Relaxed crystal structures

CaCoOS (P63mc), relaxed in r2SCAN+rVV10:
{"group": "P6_3mc", "cell": {"a": 3.733, "c": 10.872}, "sites": [["Ca", "2b", "1/3", "2/3", 0], ["Co", "2a", 0, 0, 0.235], ["O", "2a", 0, 0, 0.0641], ["S", "2b", "1/3", "2/3", 0.3078]]}

CaCoOSe (P63mc), relaxed in r2SCAN+rVV10:
{"group": "P6_3mc", "cell": {"a": 3.84, "c": 11.18}, "sites": [["Ca", "2b", "1/3", "2/3", 0], ["Co", "2a", 0, 0, 0.22], ["O", "2a", 0, 0, 0.054], ["Se", "2b", "1/3", "2/3", 0.3012]]}

SrCoOS (P63mc), relaxed in r2SCAN+rVV10:
{"group": "P6_3mc", "cell": {"a": 3.895, "c": 11.096}, "sites": [["Sr", "2b", "1/3", "2/3", 0], ["Co", "2a", 0, 0, 0.2381], ["O", "2a", 0, 0, 0.0724], ["S", "2b", "1/3", "2/3", 0.3029]]}

SrCoOSe (P63mc), relaxed in r2SCAN+rVV10:
{"group": "P6_3mc", "cell": {"a": 4.005, "c": 11.347}, "sites": [["Sr", "2b", "1/3", "2/3", 0], ["Co", "2a", 0, 0, 0.2253], ["O", "2a", 0, 0, 0.0633], ["Se", "2b", "1/3", "2/3", 0.2976]]}

MgCoOS (P63mc), relaxed in r2SCAN+rVV10:
{"group": "P6_3mc", "cell": {"a": 3.413, "c": 11.153}, "sites": [["Mg", "2b", "1/3", "2/3", 0], ["Co", "2a", 0, 0, 0.2235], ["O", "2a", 0, 0, 0.0515], ["S", "2b", "1/3", "2/3", 0.3149]]}

CaCoOTe (P63mc), relaxed in r2SCAN+rVV10:
{"group": "P6_3mc", "cell": {"a": 3.979, "c": 11.825}, "sites": [["Ca", "2b", "1/3", "2/3", 0], ["Co", "2a", 0, 0, 0.1966], ["O", "2a", 0, 0, 0.0399], ["Te", "2b", "1/3", "2/3", 0.2886]]}

CaCoOTe (P63mc), relaxed in r2SCAN+U:
{"group": "P6_3mc", "cell": {"a": 4.033, "c": 11.999}, "sites": [["Ca", "2b", "1/3", "2/3", 0], ["Co", "2a", 0, 0, 0.197], ["O", "2a", 0, 0, 0.0405], ["Te", "2b", "1/3", "2/3", 0.2908]]}

CaCoOS (P63mc), relaxed in r2SCAN+U:
{"group": "P6_3mc", "cell": {"a": 3.764, "c": 11.119}, "sites": [["Ca", "2b", "1/3", "2/3", 0], ["Co", "2a", 0, 0, 0.2322], ["O", "2a", 0, 0, 0.0628], ["S", "2b", "1/3", "2/3", 0.3096]]}
